Relaxed point defects in ZnHg3Te4 (I-42m)

Each is one defect in a periodic cell, named by the atoms that it adds and removes. Nearby atoms may have rearranged, and its site needn't be the most stable one. Unless it was free, the lattice is the bulk crystal's, which may come from another functional.

Zn in place of one Te atom (Hg18Te23Zn7, charge +2), relaxed in r2SCAN+rVV10:
48
Lattice="3.2063 -9.6188 -6.402 3.2063 9.6188 -6.402 9.6188 -3.2063 6.402" pbc="T T T"
Zn 7.442 1.018 -10.748
Hg 6.413 -3.253 -9.608
Hg 9.69 -0.088 -9.496
Hg 6.295 3.277 -9.473
Te 4.696 -4.761 -7.937
Te 8.037 -1.684 -7.915
Te 4.711 1.623 -7.91
Hg 6.833 -6.038 -6.728
Zn 3.235 -3.19 -6.411
Zn 9.67 -3.158 -6.42
Hg 6.423 0.012 -6.301
Hg 12.794 0.013 -6.33
Hg 6.393 6.348 -6.333
Te 4.703 -1.674 -4.859
Te 8.129 1.694 -4.867
Te 4.722 4.684 -4.852
Te 14.49 -4.745 -4.845
Te 8.177 -4.624 -4.793
Te 11.126 -1.649 -4.85
Hg 3.145 0.048 -3.266
Hg 9.665 -6.438 -3.203
Hg 6.373 -3.155 -3.188
Hg 12.769 -3.212 -3.21
Hg 6.459 3.189 -3.202
Hg 9.594 0.009 -3.15
Te 4.89 1.481 -1.565
Te 11.318 1.552 -1.552
Te 11.29 -11.229 -1.536
Te 7.94 -7.912 -1.543
Te 4.903 -4.889 -1.542
Te 11.304 -4.905 -1.521
Te 1.586 -1.518 -1.519
Te 7.92 -1.524 -1.51
Te 7.936 4.919 -1.542
Zn 12.602 6.211 -0.221
Zn 6.417 -6.406 -0.011
Hg 9.604 -3.23 -0.005
Zn 6.423 0.011 -0.002
Zn 12.829 0.038 -0.047
Hg 9.59 3.192 -0.037
Te 11.3 -1.507 1.449
Te 11.348 -7.951 1.514
Te 7.933 -4.885 1.533
Te 4.85 -1.495 1.503
Te 7.938 1.521 1.517
Hg 9.646 -0.034 3.129
Hg 9.642 -6.39 3.196
Hg 6.412 -3.189 3.194

Zn in place of one Te atom (Hg18Te23Zn7, charge -2), loosely relaxed in r2SCAN+rVV10:
48
Lattice="3.2063 -9.6188 -6.402 3.2063 9.6188 -6.402 9.6188 -3.2063 6.402" pbc="T T T"
Hg 6.392 -3.19 -9.436
Hg 6.85 2.566 -9.364
Te 8.225 -1.488 -8.132
Te 4.881 -4.855 -7.765
Te 4.631 1.647 -7.814
Zn 9.554 -3.109 -6.515
Zn 3.246 -3.36 -6.358
Hg 6.437 -0.123 -6.434
Hg 12.939 -0.033 -6.265
Hg 6.479 -7.049 -5.988
Zn 4.298 -8.172 -5.239
Te 8.087 -4.721 -5.009
Te 14.48 -4.779 -4.885
Te 11.116 -1.703 -4.872
Te 8.148 1.673 -4.95
Te 4.674 4.798 -4.893
Te 4.726 -1.73 -4.847
Hg 6.458 3.254 -3.353
Hg 6.126 -8.544 -3.335
Hg 9.604 -6.292 -3.238
Hg 6.455 -3.294 -3.22
Hg 12.835 -3.23 -3.196
Hg 3.244 0.01 -3.156
Hg 9.578 -0.009 -3.178
Te 11.15 -11.299 -1.689
Te 1.443 -1.509 -1.588
Te 5.05 1.515 -1.644
Te 7.906 4.925 -1.573
Te 11.371 -4.965 -1.474
Te 4.858 -4.854 -1.468
Te 7.968 -1.617 -1.491
Te 11.273 1.55 -1.544
Te 8.07 -7.855 -1.409
Zn 12.621 6.416 -0.155
Zn 6.491 -6.307 0.014
Hg 3.201 -3.088 0.023
Zn 6.366 -0.095 -0.038
Zn 12.745 0.029 0.04
Hg 9.53 3.198 0.046
Hg 9.683 -3.284 0.079
Te 7.866 1.477 1.535
Te 11.269 -1.495 1.603
Te 4.602 -1.223 1.58
Te 11.56 -8.186 1.688
Te 7.936 -4.865 1.65
Hg 6.164 -3.05 3.022
Hg 9.758 -6.56 3.117
Hg 9.642 0.128 3.31

Zn in place of one Te atom (Hg18Te23Zn7, charge -4), relaxed in r2SCAN+rVV10:
48
Lattice="3.2063 -9.6188 -6.402 3.2063 9.6188 -6.402 9.6188 -3.2063 6.402" pbc="T T T"
Hg 6.407 -3.09 -9.561
Te 4.764 -4.62 -7.908
Te 8.182 -1.692 -7.878
Te 4.726 1.776 -7.837
Hg 6.424 -0.022 -6.439
Zn 9.592 -3.247 -6.325
Hg 5.857 -6.833 -6.025
Zn 4.268 -8.516 -4.962
Te 8.049 -4.852 -4.975
Te 14.511 -4.664 -4.946
Te 4.742 -1.68 -4.857
Te 11.2 -1.662 -4.9
Te 8.155 1.707 -4.907
Te 4.703 4.769 -4.85
Hg 6.091 -9.219 -3.426
Hg 3.722 -6.76 -3.297
Hg 9.506 -6.395 -3.153
Hg 6.48 -3.324 -3.248
Hg 12.926 -3.103 -3.168
Hg 9.705 0.043 -3.21
Hg 6.407 3.16 -3.21
Hg 3.313 0.009 -3.09
Te 11.211 -11.311 -1.615
Te 11.293 -4.82 -1.582
Te 1.499 -1.6 -1.616
Te 7.994 -1.542 -1.597
Te 7.935 -8 -1.482
Te 4.892 -4.831 -1.467
Te 4.902 1.607 -1.452
Te 11.307 1.578 -1.48
Te 7.933 4.885 -1.52
Zn 12.781 -6.344 -0.057
Zn 6.398 -0.083 -0.115
Zn 6.483 -6.363 -0.047
Hg 9.749 -9.498 0.072
Hg 9.657 -3.173 0.055
Hg 3.253 -3.131 0.082
Zn 12.77 -0.02 0.078
Hg 9.551 3.206 0.192
Te 7.963 -4.905 1.532
Te 4.888 -1.43 1.541
Te 7.824 1.457 1.546
Te 11.506 -7.952 1.568
Te 11.266 -1.497 1.664
Hg 9.696 -6.532 3.076
Hg 6.331 -3.195 3.108
Hg 9.591 0.13 3.325
Zn 9.586 -3.233 6.163

Zn in place of one Te atom (Hg18Te23Zn7, charge +1, atomic moments summing to 0.6 μB), loosely relaxed in r2SCAN+rVV10:
48
Lattice="3.2063 -9.6188 -6.402 3.2063 9.6188 -6.402 9.6188 -3.2063 6.402" pbc="T T T"
Hg 6.424 -3.196 -9.559
Hg 6.414 3.216 -9.454
Te 8.159 -1.663 -7.971
Te 4.699 -4.778 -7.941
Te 4.745 1.593 -7.922
Hg 6.817 -6.084 -6.716
Zn 3.244 -3.223 -6.382
Zn 9.667 -3.181 -6.411
Hg 6.485 -0.076 -6.373
Zn 3.24 3.213 -6.443
Hg 12.846 -0.045 -6.325
Hg 6.414 6.431 -6.317
Te 14.506 -4.774 -4.895
Te 4.713 -1.672 -4.856
Te 8.118 1.683 -4.88
Te 4.714 4.713 -4.863
Te 8.173 -4.661 -4.783
Te 11.139 -1.688 -4.829
Zn 4.252 -8.42 -4.717
Hg 6.213 -9.247 -3.252
Hg 9.524 6.437 -3.269
Hg 12.819 -3.277 -3.224
Hg 6.371 -3.171 -3.186
Hg 3.111 -0.013 -3.224
Hg 9.582 -0.006 -3.168
Hg 6.435 3.195 -3.228
Hg 12.846 3.181 -3.193
Hg 9.646 -6.47 -3.145
Te 11.233 -11.288 -1.597
Te 4.897 1.451 -1.568
Te 7.971 -7.953 -1.47
Te 4.92 -4.875 -1.479
Te 11.32 -4.921 -1.499
Te 1.509 -1.525 -1.501
Te 7.916 -1.537 -1.495
Te 11.312 1.508 -1.543
Te 7.932 4.884 -1.536
Zn 12.687 6.392 -0.116
Zn 6.47 -6.413 0.019
Hg 9.622 -3.225 0.013
Zn 6.385 -0.048 0.037
Hg 9.594 3.167 -0.017
Te 11.314 -1.508 1.48
Te 7.908 1.511 1.52
Te 11.387 -8.003 1.552
Te 7.946 -4.881 1.566
Te 4.751 -1.393 1.601
Hg 9.598 -0.045 3.143

Zn in place of one Te atom (Hg18Te23Zn7, charge -1, atomic moments summing to 0.6 μB), relaxed in r2SCAN+rVV10:
48
Lattice="3.2063 -9.6188 -6.402 3.2063 9.6188 -6.402 9.6188 -3.2063 6.402" pbc="T T T"
Hg 6.443 -3.141 -9.627
Hg 8.951 0.854 -9.379
Hg 6.82 2.791 -9.425
Te 4.805 -4.7 -7.955
Te 8.18 -1.636 -7.999
Te 4.722 1.637 -7.869
Zn 3.216 -3.331 -6.384
Zn 9.615 -3.216 -6.422
Hg 6.422 -0.13 -6.378
Zn 3.204 3.212 -6.396
Hg 6.27 -6.701 -6.344
Hg 12.889 -0.065 -6.259
Zn 4.49 -8.151 -5.261
Te 8.06 -4.794 -4.963
Te 14.524 -4.67 -4.923
Te 8.151 1.656 -4.929
Te 4.742 4.758 -4.907
Te 4.709 -1.755 -4.84
Te 11.121 -1.737 -4.814
Hg 6.461 3.195 -3.299
Hg 9.588 -6.401 -3.226
Hg 6.469 -3.283 -3.216
Hg 3.241 0.011 -3.188
Hg 9.571 -0.021 -3.155
Hg 12.824 -3.27 -3.135
Te 11.205 -11.267 -1.666
Te 1.512 -1.554 -1.586
Te 4.982 1.517 -1.596
Te 7.935 4.906 -1.576
Te 11.296 -4.972 -1.47
Te 7.916 -1.577 -1.473
Te 11.309 1.516 -1.54
Te 8.02 -7.945 -1.437
Te 4.922 -4.838 -1.422
Zn 6.536 -6.349 0.033
Zn 6.327 -0.074 0.021
Hg 9.615 3.229 0.01
Hg 9.637 -3.243 0.072
Hg 3.277 -3.075 0.094
Te 7.904 1.517 1.482
Te 11.306 -1.498 1.557
Te 11.561 -8.206 1.656
Te 7.949 -4.864 1.668
Te 4.589 -1.179 1.671
Hg 9.746 -6.562 3.134
Hg 6.187 -3.034 3.054
Hg 9.627 0.099 3.216
Zn 9.523 -3.197 6.182

Zn in place of one Te atom (Hg18Te23Zn7, charge -3, atomic moments summing to 0.6 μB), relaxed in r2SCAN+rVV10:
48
Lattice="3.2063 -9.6188 -6.402 3.2063 9.6188 -6.402 9.6188 -3.2063 6.402" pbc="T T T"
Hg 6.378 -3.171 -9.488
Hg 6.785 2.645 -9.521
Te 8.229 -1.564 -8.082
Te 4.842 -4.78 -7.808
Te 4.655 1.667 -7.787
Zn 9.568 -3.149 -6.469
Zn 3.215 -3.287 -6.403
Hg 6.451 -0.134 -6.446
Hg 6.366 -6.951 -6.023
Zn 4.32 -8.195 -5.214
Te 8.1 -4.734 -4.97
Te 14.48 -4.74 -4.907
Te 11.147 -1.688 -4.879
Te 8.153 1.669 -4.948
Te 4.676 4.783 -4.894
Te 4.731 -1.725 -4.847
Hg 6.102 -8.708 -3.385
Hg 6.444 3.225 -3.336
Hg 9.57 -6.339 -3.196
Hg 6.442 -3.32 -3.199
Hg 12.868 -3.183 -3.18
Hg 9.629 0.013 -3.186
Hg 3.26 0.004 -3.127
Te 11.162 -11.308 -1.639
Te 1.458 -1.538 -1.578
Te 5.043 1.522 -1.598
Te 7.911 4.903 -1.565
Te 4.856 -4.894 -1.481
Te 11.344 -4.913 -1.506
Te 7.979 -1.594 -1.523
Te 11.293 1.561 -1.516
Te 8.049 -7.909 -1.412
Zn 6.494 -6.34 -0.011
Hg 3.249 -3.12 0.021
Zn 6.388 -0.113 -0.035
Hg 9.748 -9.589 0.142
Hg 9.666 -3.254 0.067
Zn 12.729 -0.01 0.07
Hg 9.535 3.203 0.074
Te 7.857 1.477 1.545
Te 7.919 -4.867 1.61
Te 11.244 -1.505 1.647
Te 4.681 -1.298 1.576
Te 11.53 -8.066 1.66
Hg 9.727 -6.513 3.096
Hg 6.218 -3.079 3.06
Hg 9.599 0.127 3.336
Zn 9.484 -3.208 6.253

Hg in place of one Te atom (Hg49Te63Zn16, charge +2), relaxed in r2SCAN+rVV10:
128
Lattice="0 -12.8251 -12.8039 -12.8251 0 -12.8039 12.8251 0 -12.8039" pbc="T T T"
Te -1.715 -11.203 -33.515
Hg 0.016 -12.811 -31.951
Zn -3.205 -9.631 -31.971
Zn 3.192 -9.639 -31.942
Te -4.736 -11.16 -30.476
Te -1.674 -8.091 -30.483
Te 1.689 -11.144 -30.433
Hg -0.019 -9.6 -28.796
Hg 6.4 -9.625 -28.816
Hg 3.207 -6.432 -28.817
Te -7.919 -11.36 -27.161
Te -1.499 -11.333 -27.14
Te 4.907 -11.318 -27.131
Te -4.908 -7.915 -27.127
Te 1.508 -7.921 -27.13
Te -1.507 -4.913 -27.129
Hg 9.529 -9.655 -25.683
Hg -3.178 -9.609 -25.703
Hg 3.197 -9.629 -25.67
Hg 3.178 -3.298 -25.677
Zn -6.396 -12.806 -25.556
Zn 0.003 -12.823 -25.562
Zn -6.407 -6.407 -25.565
Zn -0.011 -6.431 -25.575
Zn 6.409 -6.417 -25.567
Hg -11.341 -11.361 -24.171
Te -4.828 -11.314 -24.096
Te 1.534 -11.293 -24.075
Te 7.896 -11.283 -24.062
Te -1.53 -7.953 -24.075
Te 4.88 -7.952 -24.087
Te -4.879 -4.88 -24.071
Te 1.552 -4.939 -24.063
Te -7.911 -7.922 -24.001
Te -1.534 -1.554 -24.03
Hg -6.275 -9.629 -22.442
Hg 0.002 -9.628 -22.422
Hg 6.381 -9.586 -22.378
Hg 3.245 -6.457 -22.375
Hg -3.193 -6.411 -22.424
Hg 9.594 -6.403 -22.395
Hg 0.011 -3.301 -22.434
Hg 6.429 -3.241 -22.394
Hg 12.559 -9.312 -22.112
Hg 3.527 -0.274 -22.119
Te -8.071 -11.056 -20.736
Te -1.707 -11.114 -20.733
Te 4.703 -11.132 -20.729
Te -11.05 -8.077 -20.734
Te -4.688 -8.096 -20.715
Te 1.697 -8.128 -20.729
Te 8.118 -8.118 -20.719
Te -8.094 -4.698 -20.716
Te -1.705 -4.719 -20.72
Te 4.705 -4.71 -20.719
Te -4.714 -1.712 -20.723
Te 1.63 -1.713 -20.712
Hg 6.416 -12.819 -19.279
Hg -6.411 -6.418 -19.263
Hg 0.01 -6.419 -19.278
Hg 6.419 -6.406 -19.26
Zn -3.195 -9.616 -19.159
Zn 3.222 -9.608 -19.171
Zn -9.611 -3.199 -19.159
Zn -3.201 -3.203 -19.162
Zn 3.198 -3.203 -19.166
Zn 9.62 -3.208 -19.166
Te 1.669 -11.169 -17.724
Te -4.743 -11.143 -17.678
Te -8.086 -8.092 -17.679
Te -1.672 -8.073 -17.671
Te 4.741 -8.082 -17.667
Te -11.137 -4.747 -17.677
Te -4.734 -4.741 -17.68
Te 1.67 -4.741 -17.676
Te 8.091 -4.738 -17.674
Te -8.06 -1.682 -17.672
Te 4.74 -1.677 -17.678
Te -1.681 -1.687 -17.648
Hg 0.014 -9.648 -16.087
Hg 6.44 -9.6 -16.028
Hg -3.202 -6.401 -16.013
Hg 3.217 -6.393 -16.024
Hg 9.613 -6.417 -16.02
Hg 12.805 -3.251 -16.037
Hg -6.385 -3.205 -16.005
Hg 0.005 -3.222 -15.997
Hg 6.414 -3.216 -16.018
Hg -3.216 -0.003 -16.001
Hg 3.231 -0.027 -15.99
Hg 9.577 -0.026 -16.038
Te -1.528 -11.283 -14.356
Te -11.279 -1.533 -14.354
Te -4.917 -7.908 -14.348
Te 1.467 -7.927 -14.346
Te -7.904 -4.919 -14.349
Te -1.499 -4.924 -14.323
Te 4.912 -4.912 -14.328
Te -4.91 -1.503 -14.314
Te 1.496 -1.504 -14.332
Te 7.917 -1.513 -14.323
Hg 3.491 -9.342 -13.128
Zn 12.575 -0.253 -13.029
Hg -3.196 -3.213 -12.877
Hg 3.227 -3.184 -12.9
Hg 9.61 -3.223 -12.87
Zn 6.399 -0.011 -12.773
Zn 0.015 -6.402 -12.742
Te -1.566 -7.959 -11.318
Te -4.878 -4.884 -11.283
Te 1.518 -4.837 -11.292
Te -7.944 -1.571 -11.323
Te -1.531 -1.537 -11.28
Te 4.879 -1.535 -11.272
Hg 3.204 -6.291 -9.642
Hg -0.02 -3.188 -9.592
Hg 6.412 -3.201 -9.619
Hg -3.18 -0.024 -9.589
Hg 3.203 -0.001 -9.618
Hg 9.537 -0.011 -9.639
Te -1.699 -4.721 -7.925
Te -4.716 -1.703 -7.927
Te 1.717 -1.711 -7.933
Hg -6.409 -0.003 -6.454
Hg -0.026 -0.034 -6.519
Hg 0.002 -6.415 -6.45
Te -1.67 -1.672 -4.867
Hg 3.188 -0.004 -3.285

Te in place of one Zn atom (Hg48Te65Zn15, charge +2), relaxed in r2SCAN+rVV10:
128
Lattice="0 -12.8251 -12.8039 -12.8251 0 -12.8039 12.8251 0 -12.8039" pbc="T T T"
Te 0.002 -12.824 -38.396
Te -1.69 -11.142 -33.508
Zn -3.206 -9.629 -31.958
Zn 3.204 -9.624 -31.947
Te -4.734 -11.166 -30.473
Te 1.681 -11.15 -30.455
Te -1.668 -8.094 -30.483
Hg -3.199 -12.823 -28.803
Hg -0.01 -9.617 -28.807
Hg 6.383 -9.623 -28.799
Hg 3.209 -6.451 -28.796
Te -7.872 -11.309 -27.123
Te -1.494 -11.328 -27.128
Te 4.906 -11.328 -27.123
Te -4.916 -7.913 -27.115
Te 1.498 -7.923 -27.121
Te -1.522 -4.959 -27.12
Hg -3.198 -9.625 -25.7
Hg 3.205 -9.625 -25.665
Hg 9.561 -9.565 -25.57
Zn 6.411 -6.413 -25.571
Hg 3.278 -3.269 -25.553
Zn 0.004 -12.823 -25.548
Zn -6.412 -6.414 -25.537
Zn 0.008 -6.431 -25.544
Te -4.863 -11.291 -24.079
Te 1.54 -11.293 -24.07
Te 7.94 -11.299 -24.058
Te -1.531 -7.962 -24.078
Te 4.881 -7.948 -24.084
Te 1.539 -4.897 -24.053
Te -7.913 -7.923 -24.023
Te -4.904 -4.912 -24.018
Te -11.056 -11.069 -23.912
Te -1.748 -1.773 -23.923
Hg 3.221 -12.814 -22.416
Hg -6.376 -9.638 -22.408
Hg 0.02 -9.614 -22.419
Hg 6.402 -9.598 -22.399
Hg -3.187 -6.455 -22.408
Hg 3.233 -6.439 -22.387
Hg 9.597 -6.399 -22.392
Hg 6.433 -3.239 -22.39
Hg 9.56 -12.785 -22.333
Hg 12.771 -9.555 -22.328
Hg 0.061 -3.288 -22.321
Hg 3.284 -0.065 -22.325
Te -1.721 -11.106 -20.754
Te -8.094 -11.103 -20.709
Te 4.713 -11.126 -20.727
Te -11.098 -8.098 -20.713
Te -4.702 -8.124 -20.717
Te 1.702 -8.123 -20.724
Te 8.12 -8.124 -20.725
Te -8.12 -4.707 -20.716
Te -1.727 -4.733 -20.709
Te 4.703 -4.708 -20.721
Te -4.728 -1.728 -20.71
Te 1.688 -1.689 -20.705
Hg -6.412 -6.42 -19.284
Hg 0.007 -6.415 -19.281
Hg 6.414 -6.418 -19.278
Zn -3.201 -9.627 -19.154
Zn 3.206 -9.629 -19.158
Zn -9.622 -3.199 -19.156
Zn 3.202 -3.204 -19.155
Zn 9.617 -3.206 -19.159
Hg 0 -0.001 -19.197
Zn -3.205 -3.206 -19.141
Te 1.654 -11.185 -17.719
Te -4.76 -11.134 -17.676
Te -8.08 -8.084 -17.674
Te -1.696 -8.063 -17.678
Te 4.736 -8.092 -17.678
Te -11.124 -4.766 -17.677
Te -4.745 -4.75 -17.676
Te 1.67 -4.739 -17.678
Te 8.091 -4.74 -17.677
Te -8.065 -1.695 -17.672
Te -1.674 -1.686 -17.652
Te 4.736 -1.671 -17.678
Hg 3.342 -12.697 -16.11
Hg 0.152 -9.467 -16.136
Hg 12.682 -3.37 -16.131
Hg 9.479 -0.135 -16.117
Hg 6.444 -9.592 -16.034
Hg 9.592 -6.451 -16.035
Hg -3.206 -6.384 -15.994
Hg 3.241 -6.381 -16.034
Hg -6.379 -3.209 -15.997
Hg 0.021 -3.215 -16
Hg 6.385 -3.239 -16.036
Hg 3.214 -0.017 -16.002
Te -1.627 -11.187 -14.528
Te -11.199 -1.641 -14.507
Te -4.91 -7.917 -14.341
Te 1.526 -7.877 -14.319
Te -7.916 -4.909 -14.342
Te -1.496 -4.909 -14.321
Te 4.917 -4.914 -14.312
Te -4.9 -1.509 -14.32
Te 1.498 -1.498 -14.323
Te 7.876 -1.526 -14.322
Hg 3.342 -9.491 -12.953
Hg 9.481 -3.348 -12.956
Hg -3.198 -3.21 -12.86
Hg 3.203 -3.201 -12.894
Zn -0.003 -6.4 -12.745
Zn -6.386 -0.005 -12.749
Zn 6.4 0.001 -12.748
Te -1.531 -7.937 -11.253
Te -4.879 -4.883 -11.28
Te 1.538 -4.874 -11.276
Te -7.922 -1.533 -11.253
Te -1.531 -1.534 -11.272
Te 4.874 -1.537 -11.275
Hg 3.2 -6.385 -9.607
Hg -0.016 -3.222 -9.621
Hg 6.38 -3.198 -9.605
Hg -3.211 -0.018 -9.616
Te 1.722 -1.727 -7.955
Te -1.704 -4.708 -7.922
Te -4.707 -1.704 -7.926
Hg -0.005 -0.013 -6.602
Hg -0.003 -6.417 -6.478
Hg -6.413 -0.01 -6.477
Hg 6.417 0.001 -6.468
Te -1.654 -1.657 -4.909

Te in place of one Hg atom (Hg47Te65Zn16, charge +2), relaxed in r2SCAN+rVV10:
128
Lattice="0 -12.8251 -12.8039 -12.8251 0 -12.8039 12.8251 0 -12.8039" pbc="T T T"
Zn 0.002 -12.824 -38.395
Te -1.697 -11.121 -33.627
Zn -3.196 -9.631 -31.929
Te -4.752 -11.169 -30.491
Te -1.658 -8.076 -30.489
Te 1.834 -11.005 -30.367
Hg -3.279 -12.775 -28.753
Hg -0.052 -9.552 -28.754
Te -7.913 -11.326 -27.138
Te -1.503 -11.325 -27.137
Te 4.92 -11.294 -27.112
Te -4.905 -7.922 -27.137
Te 1.521 -7.904 -27.114
Te -1.496 -4.912 -27.139
Hg -3.209 -9.616 -25.657
Zn 6.421 -12.815 -25.551
Hg 3.201 -9.62 -25.639
Zn -6.413 -6.413 -25.572
Zn 0.006 -6.4 -25.552
Zn 6.413 -6.409 -25.56
Te -11.287 -11.292 -24.115
Te -4.877 -11.299 -24.079
Te 1.528 -11.296 -24.075
Te 7.952 -11.265 -24.061
Te -7.945 -7.945 -24.078
Te -1.526 -7.949 -24.077
Te 4.885 -7.941 -24.07
Te -4.879 -4.88 -24.078
Te 1.558 -4.871 -24.06
Te -1.534 -1.532 -24.112
Hg -9.508 -12.683 -22.494
Hg -0.147 -3.313 -22.496
Hg -3.194 -12.814 -22.412
Hg -6.378 -9.597 -22.435
Hg -0.009 -9.633 -22.412
Hg 6.398 -9.607 -22.391
Hg -3.227 -6.446 -22.432
Hg 3.223 -6.427 -22.394
Hg 9.61 -6.401 -22.395
Hg 6.43 -3.222 -22.388
Te 1.687 -1.689 -20.812
Te -8.066 -11.115 -20.713
Te -1.699 -11.125 -20.725
Te 4.693 -11.121 -20.74
Te -11.117 -8.065 -20.714
Te -4.716 -8.109 -20.718
Te 1.699 -8.124 -20.741
Te 8.133 -8.132 -20.717
Te -1.714 -4.756 -20.713
Te -8.111 -4.713 -20.719
Te 4.684 -4.685 -20.716
Te -4.763 -1.702 -20.716
Hg -0.001 -12.822 -19.257
Hg 0.004 -6.466 -19.251
Hg -6.351 -12.821 -19.245
Hg 6.349 -12.82 -19.247
Zn -9.551 -9.552 -19.229
Zn -3.203 -9.62 -19.169
Zn 3.197 -9.622 -19.168
Hg -6.415 -6.412 -19.233
Hg 6.409 -6.411 -19.223
Zn -3.283 -3.269 -19.229
Zn -9.62 -3.201 -19.168
Zn 9.625 -3.199 -19.168
Te -0.008 0.001 -19.152
Zn 3.19 -3.188 -19.122
Te 1.672 -11.152 -17.675
Te -4.717 -11.148 -17.655
Te -1.676 -8.097 -17.664
Te 4.731 -8.094 -17.674
Te 1.661 -4.756 -17.685
Te -11.145 -4.73 -17.664
Te 8.095 -4.734 -17.674
Te -8.101 -1.677 -17.656
Te 4.756 -1.659 -17.687
Te -8.079 -8.082 -17.641
Te -4.746 -4.748 -17.64
Te -1.827 -1.84 -17.561
Hg 3.198 -12.811 -16.008
Hg -6.386 -9.622 -16.003
Hg 0.013 -9.625 -16.014
Hg 6.415 -9.614 -16.007
Hg -9.621 -6.398 -16.001
Hg -3.2 -6.435 -16.002
Hg 3.215 -6.417 -16.003
Hg 9.614 -6.417 -16.005
Hg -6.429 -3.208 -16.001
Hg 6.415 -3.22 -16.004
Hg 9.632 -0.021 -16.005
Hg 0.063 -3.293 -15.938
Hg 3.289 -0.066 -15.937
Te -1.5 -11.321 -14.338
Te -4.906 -7.916 -14.315
Te 1.492 -7.911 -14.333
Te -7.921 -4.906 -14.316
Te -1.532 -4.923 -14.305
Te 4.901 -4.904 -14.331
Te -11.326 -1.502 -14.338
Te -4.924 -1.526 -14.307
Te 1.496 -1.5 -14.327
Te 7.908 -1.497 -14.331
Hg -3.196 -9.629 -12.886
Hg 3.229 -9.594 -12.905
Hg -9.628 -3.193 -12.885
Hg 9.598 -3.229 -12.902
Hg -3.201 -3.199 -12.83
Hg 3.209 -3.209 -12.849
Zn -0.006 0.001 -12.754
Zn -0.01 -6.423 -12.749
Zn -6.426 -0.007 -12.749
Te -1.558 -7.954 -11.258
Te -4.88 -4.881 -11.265
Te 1.526 -4.878 -11.275
Te -7.951 -1.561 -11.255
Te -1.53 -1.532 -11.264
Te 4.876 -1.527 -11.272
Hg 0.149 -9.514 -9.694
Hg 9.519 -0.138 -9.687
Hg 3.231 -6.383 -9.628
Hg 0.018 -3.198 -9.606
Hg 6.384 -3.231 -9.629
Hg 3.194 -0.013 -9.609
Te -1.703 -4.697 -7.936
Te -4.699 -1.698 -7.934
Te 1.697 -1.695 -7.919
Hg -0.007 -6.358 -6.446
Te -1.669 -1.673 -4.872
Hg -0.007 -3.204 -3.211
